Relaxed structures: F-43m CuI(111)A on P63mc CdSe(10-10)

4 cells of CuI(111)A on 2 of CdSe(10-10), with [1-10] along [1-21-3]; the film is strained by +2.3% and −3.8% in the plane and +0.8% along its normal. The learned potential PET-MAD placed the film on the substrate, for up to three pairs of terminations. DFT then relaxed up to 6 Å on each side of the interface, with the rest of the substrate held and the rest of the film rigid, and the same atoms of each slab alone.

The interface (24 Cd, 28 Cu, 28 I and 24 Se atoms), relaxed in r2SCAN+rVV10:
104
Lattice="4.3285 7.0487 0 -4.3285 7.0487 0 0 0 57.6" pbc="T T F"
Se -2.165 4.154 6.752
Se 2.163 4.154 6.752
Cd -2.161 6.536 7.589
Cd 2.167 6.535 7.589
Cd 0 3.524 8.1
Cd 0 10.572 8.1
Se 0.001 0.805 8.22
Se 0.001 7.853 8.22
Se -0.001 4.354 10.654
Cd 0.001 7.003 10.739
Se -0.001 11.402 10.654
Cd 0.001 14.052 10.739
Se -2.164 7.919 11.932
Se 2.164 7.919 11.932
Cd -2.164 10.571 11.932
Cd 2.164 10.571 11.932
Se -2.164 4.394 14.431
Se 2.164 4.394 14.431
Cd -2.164 7.047 14.431
Cd 2.164 7.047 14.431
Se 0 0.87 15.68
Cd 0 3.523 15.68
Se 0 7.919 15.68
Cd 0 10.571 15.68
Se 0 4.394 18.179
Cd 0 7.047 18.179
Se 0 11.443 18.179
Cd 0 14.096 18.179
Se -2.164 7.919 19.429
Se 2.164 7.919 19.429
Cd -2.164 10.571 19.429
Cd 2.164 10.571 19.429
Se -2.164 4.394 21.928
Se 2.164 4.394 21.928
Cd -2.164 7.047 21.928
Cd 2.164 7.047 21.928
Se 0 0.886 23.127
Se 0 7.941 23.119
Cd 0 3.535 23.199
Cd 0 10.592 23.202
Cd -0.001 0.008 25.614
Cd 0.001 7.037 25.591
Se 0.001 4.373 25.73
Se 0.001 11.435 25.729
Cd -2.158 10.379 26.803
Cd 2.16 10.383 26.81
Se -2.153 7.793 26.857
Se 2.154 7.796 26.858
Cu -2.24 7.112 29.119
Cu 2.236 7.104 29.117
I -2.118 4.577 29.621
I 2.11 4.573 29.619
I -0.004 1.188 30.072
I -0.001 8.102 30.105
Cu -0.003 10.666 30.555
Cu -2.276 4.11 32.209
Cu 2.277 4.109 32.206
Cu -0.001 0.678 32.549
Cu -0.002 7.59 32.625
I -0.001 5.141 33.274
I -0.001 12.335 33.306
I -2.144 8.832 33.389
I 2.141 8.831 33.389
Cu -0.004 5.22 35.927
Cu -2.168 8.745 35.927
Cu 2.16 8.745 35.927
Cu -0.004 12.269 35.927
I -0.005 2.808 36.822
I -2.169 6.333 36.822
I 2.159 6.333 36.822
I -0.005 9.857 36.822
Cu -0.004 2.871 39.412
Cu -2.168 6.395 39.412
Cu 2.16 6.395 39.412
Cu -0.004 9.919 39.412
I -0.005 0.459 40.306
I -2.169 3.983 40.306
I 2.159 3.983 40.306
I -0.005 7.507 40.306
Cu -0.004 0.521 42.896
Cu -2.168 4.046 42.896
Cu 2.16 4.045 42.896
Cu -0.004 7.57 42.896
I -0.005 5.158 43.791
I -2.169 8.682 43.791
I 2.159 8.682 43.791
I -0.005 12.207 43.791
Cu -0.004 5.22 46.38
Cu -2.168 8.745 46.38
Cu 2.16 8.745 46.38
Cu -0.004 12.269 46.38
I -0.007 2.789 47.211
I -2.164 6.316 47.259
I 2.151 6.316 47.259
I -0.007 9.823 47.258
Cu -0.001 2.769 49.762
Cu -0.003 12.08 49.839
Cu -2.161 6.232 49.884
Cu 2.159 6.231 49.885
Cu -0.008 9.658 49.883
I -0.007 0.4 50.828
I -2.153 3.784 50.823
I 2.14 3.784 50.823
I -0.002 7.295 50.804

The strained slab of F-43m CuI(111)A alone (28 Cu and 28 I atoms), relaxed in r2SCAN+rVV10:
56
Lattice="4.3285 7.0487 0 -4.3285 7.0487 0 0 0 34.56" pbc="T T F"
I -0.004 1.409 6.759
I -0.004 8.416 6.802
I -2.087 4.814 6.856
I 2.078 4.819 6.856
Cu -2.213 7.254 7.596
Cu 2.206 7.257 7.609
Cu -0.006 10.906 7.581
Cu -0.001 0.644 9.194
Cu -0.005 7.555 9.234
Cu -2.271 4.136 9.308
Cu 2.258 4.137 9.307
I -0.006 5.221 10.338
I -2.148 8.802 10.321
I 2.139 8.8 10.32
I -0.006 12.405 10.363
Cu -0.007 5.213 12.916
Cu -2.171 8.737 12.916
Cu 2.158 8.737 12.916
Cu -0.006 12.262 12.916
I -0.007 2.801 13.811
I -2.171 6.325 13.811
I 2.157 6.325 13.811
I -0.007 9.85 13.811
Cu -0.006 2.863 16.401
Cu -2.171 6.388 16.401
Cu 2.158 6.388 16.401
Cu -0.007 9.912 16.401
I -0.007 0.451 17.295
I -2.171 3.976 17.295
I 2.157 3.976 17.295
I -0.007 7.5 17.295
Cu -0.006 0.514 19.885
Cu -2.171 4.038 19.885
Cu 2.158 4.038 19.885
Cu -0.006 7.563 19.885
I -0.007 5.151 20.779
I -2.171 8.675 20.779
I 2.157 8.675 20.779
I -0.007 12.199 20.779
Cu -0.007 5.213 23.369
Cu -2.171 8.737 23.369
Cu 2.158 8.737 23.369
Cu -0.006 12.262 23.369
I -0.009 2.782 24.199
I -2.166 6.309 24.248
I 2.148 6.309 24.248
I -0.009 9.816 24.247
Cu -0.003 2.762 26.751
Cu -0.006 12.072 26.828
Cu -2.163 6.224 26.872
Cu 2.156 6.223 26.873
Cu -0.01 9.651 26.871
I -0.01 0.393 27.817
I -2.156 3.777 27.812
I 2.138 3.777 27.812
I -0.004 7.288 27.792

The interface (24 Cd, 28 Cu, 28 I and 24 Se atoms), relaxed in r2SCAN+rVV10:
104
Lattice="4.3285 7.0487 0 -4.3285 7.0487 0 0 0 60.48" pbc="T T F"
Se -2.165 4.154 7.528
Se 2.163 4.154 7.528
Cd -2.161 6.536 8.365
Cd 2.167 6.535 8.365
Cd 0 3.524 8.876
Cd 0 10.572 8.876
Se 0.001 0.805 8.996
Se 0.001 7.853 8.996
Se -0.001 4.354 11.43
Se -0.001 11.402 11.43
Cd 0.001 7.003 11.516
Cd 0.001 14.052 11.516
Se -2.164 7.919 12.708
Se 2.164 7.919 12.708
Cd -2.164 10.571 12.708
Cd 2.164 10.571 12.708
Se -2.164 4.394 15.207
Se 2.164 4.394 15.207
Cd -2.164 7.047 15.207
Cd 2.164 7.047 15.207
Se 0 0.87 16.456
Cd 0 3.523 16.456
Se 0 7.919 16.456
Cd 0 10.571 16.456
Se 0 4.394 18.955
Cd 0 7.047 18.955
Se 0 11.443 18.955
Cd 0 14.096 18.955
Se -2.164 7.919 20.205
Se 2.164 7.919 20.205
Cd -2.164 10.571 20.205
Cd 2.164 10.571 20.205
Se -2.164 4.394 22.704
Se 2.164 4.394 22.704
Cd -2.164 7.047 22.704
Cd 2.164 7.047 22.704
Cd 0.001 10.254 23.552
Se -0.002 0.919 24.036
Cd -0.001 3.572 24.015
Se -0.002 7.716 24.108
Se -0.032 11.548 25.797
Cd -0.03 0.05 26.617
Se -0.031 4.43 26.579
Cd -0.029 7.093 26.809
Cd -1.976 10.489 27.268
Cd 1.909 10.493 27.266
Se -2.233 7.987 28.036
Se 2.168 7.992 28.034
I -0.039 11.677 29.159
Cu -2.315 7.994 30.412
Cu 2.202 7.985 30.41
I -0.054 7.204 31.637
Cu -0.047 11.694 31.73
I -0.056 0.144 31.867
I 2.045 3.39 31.903
I 2.188 10.438 31.913
Cu -0.046 4.781 32.284
Cu -0.076 6.974 34.25
Cu 2.069 3.507 34.459
Cu 4.252 7.032 34.451
Cu 2.096 10.553 34.468
I -0.076 2.397 35.341
I -2.241 5.921 35.341
I 2.088 5.921 35.341
I -0.076 9.445 35.341
Cu -0.076 2.334 37.931
Cu -2.24 5.859 37.931
Cu 2.089 5.859 37.931
Cu -0.076 9.383 37.931
I -0.076 4.746 38.825
I -2.241 8.271 38.825
I 2.088 8.271 38.825
I -0.076 11.795 38.825
Cu -0.076 4.684 41.415
Cu -2.24 8.208 41.415
Cu 2.089 8.208 41.415
Cu -0.076 11.733 41.415
I 2.088 3.572 42.31
I -0.076 7.096 42.31
I 4.252 7.096 42.31
I 2.088 10.62 42.31
Cu 2.089 3.509 44.9
Cu -0.076 7.034 44.9
Cu 4.253 7.034 44.9
Cu 2.089 10.558 44.9
I -0.076 2.397 45.794
I -2.241 5.921 45.794
I 2.088 5.921 45.794
I -0.076 9.445 45.794
Cu -0.102 2.427 48.371
Cu -2.23 5.974 48.426
Cu 2.096 6.011 48.373
Cu -0.035 9.473 48.371
I -0.049 4.854 49.24
I -2.236 8.428 49.237
I -0.091 11.902 49.234
I 2.093 8.393 49.282
Cu -0.928 5.351 51.587
Cu 0.786 12.393 51.578
Cu -2.234 7.574 51.652
Cu 2.1 8.396 51.852
I -0.114 0.278 52.873
I -2.233 3.68 52.949
I -0.025 7.338 52.88

The strained slab of F-43m CuI(111)A alone (28 Cu and 28 I atoms), relaxed in r2SCAN+rVV10:
56
Lattice="4.3285 7.0487 0 -4.3285 7.0487 0 0 0 38.4" pbc="T T F"
I -0.083 10.613 6.919
Cu -0.092 11.04 9.295
I -0.087 13.46 10.213
I -0.086 6.352 10.286
I -2.228 9.903 10.403
I 2.053 9.906 10.402
Cu -0.087 3.951 11.242
Cu -2.254 7.457 11.227
Cu 2.082 7.46 11.227
Cu 4.244 7.107 12.7
Cu -2.197 3.579 12.839
Cu 2.03 3.58 12.839
Cu -0.084 7.128 12.753
I -0.083 2.423 13.874
I -2.247 5.947 13.874
I 2.081 5.947 13.874
I -0.083 9.472 13.874
Cu -0.082 2.361 16.464
Cu -2.247 5.885 16.464
Cu 2.082 5.885 16.464
Cu -0.082 9.409 16.464
I -0.083 4.772 17.359
I -2.247 8.297 17.359
I 2.081 8.297 17.359
I -0.083 11.821 17.359
Cu -0.082 4.71 19.949
Cu -2.247 8.234 19.949
Cu 2.082 8.234 19.949
Cu -0.082 11.759 19.949
I 2.081 3.598 20.843
I -0.083 7.122 20.843
I 4.245 7.122 20.843
I 2.081 10.646 20.843
Cu 2.082 3.535 23.433
Cu -0.082 7.06 23.433
Cu 4.246 7.06 23.433
Cu 2.082 10.584 23.433
I -0.083 2.423 24.328
I -2.247 5.947 24.328
I 2.081 5.947 24.328
I -0.083 9.472 24.328
Cu -0.109 2.453 26.905
Cu 2.09 6.037 26.906
Cu -0.042 9.499 26.905
Cu -2.237 6 26.959
I -0.056 4.88 27.773
I 2.086 8.42 27.815
I -2.243 8.454 27.77
I -0.098 11.928 27.767
Cu -0.935 5.377 30.121
Cu 0.78 12.419 30.111
Cu -2.241 7.6 30.185
Cu 2.094 8.422 30.386
I -0.121 0.305 31.407
I -0.032 7.364 31.413
I -2.24 3.706 31.482
